Relaxed crystal structures

FeAlTeO6 (P-421m), relaxed in r2SCAN:
{"group": "P-42_1m", "cell": {"a": 4.528, "c": 8.943}, "sites": [["Fe", "2c", 0, 0.5, 0.0856], ["Al", "2c", 0, 0.5, 0.4166], ["Te", "2c", 0, 0.5, 0.7416], ["O", "4e", 0.3074, 0.8074, 0.0926], ["O", "4e", 0.304, 0.804, 0.4209], ["O", "4e", 0.3019, 0.8019, 0.7402]]}

AlOsO4 (I41md), relaxed in r2SCAN:
{"group": "I4_1md", "cell": {"a": 6.348, "c": 5.894}, "sites": [["Os", "4a", 0, 0, 0], ["Al", "4a", 0, 0, 0.4883], ["O", "8b", 0, 0.308, 0.9895], ["O", "8b", 0, 0.3016, 0.4981]]}

AlOsO4 (P-421m), relaxed in r2SCAN:
{"group": "P-42_1m", "cell": {"a": 4.492, "c": 5.888}, "sites": [["Os", "2c", 0, 0.5, 0.1317], ["Al", "2c", 0, 0.5, 0.6183], ["O", "4e", 0.3082, 0.8082, 0.1301], ["O", "4e", 0.3016, 0.8016, 0.6207]]}

MnAlOsO6 (P-421m), relaxed in r2SCAN:
{"group": "P-42_1m", "cell": {"a": 4.459, "c": 8.759}, "sites": [["Os", "2c", 0, 0.5, 0.0887], ["Mn", "2c", 0, 0.5, 0.4256], ["Al", "2c", 0, 0.5, 0.7397], ["O", "4e", 0.3094, 0.8094, 0.0884], ["O", "4e", 0.3041, 0.8041, 0.4176], ["O", "4e", 0.3025, 0.8025, 0.7449]]}

AlReO4 (I41md), relaxed in r2SCAN:
{"group": "I4_1md", "cell": {"a": 6.341, "c": 5.932}, "sites": [["Re", "4a", 0, 0, 0], ["Al", "4a", 0, 0, 0.4875], ["O", "8b", 0, 0.3053, 0.9874], ["O", "8b", 0, 0.3021, 0.4993]]}

AlOsO4 (P-1), relaxed in r2SCAN:
{"group": "P-1", "cell": {"a": 4.404, "b": 4.809, "c": 5.431, "alpha": 86.85, "beta": 88.95, "gamma": 88.57}, "sites": [["Al", "2i", 0.0077, 0.2601, 0.3669], ["Os", "2i", 0.4939, 0.2253, 0.8633], ["O", "2i", 0.2269, 0.4121, 0.6241], ["O", "2i", 0.2281, 0.9071, 0.8703], ["O", "2i", 0.2365, 0.9239, 0.3813], ["O", "2i", 0.2744, 0.4218, 0.1283]]}

AlOsO4 (P21/c), relaxed in r2SCAN:
{"group": "P2_1/c", "cell": {"a": 5.345, "b": 4.575, "c": 9.545, "beta": 93.46}, "sites": [["Os", "4e", 0.8838, 0.0079, 0.1142], ["Al", "4e", 0.5999, 0.0201, 0.3695], ["O", "4e", 0.8234, 0.7788, 0.9431], ["O", "4e", 0.3453, 0.8119, 0.4546], ["O", "4e", 0.6042, 0.8231, 0.2], ["O", "4e", 0.8913, 0.2013, 0.2985]]}
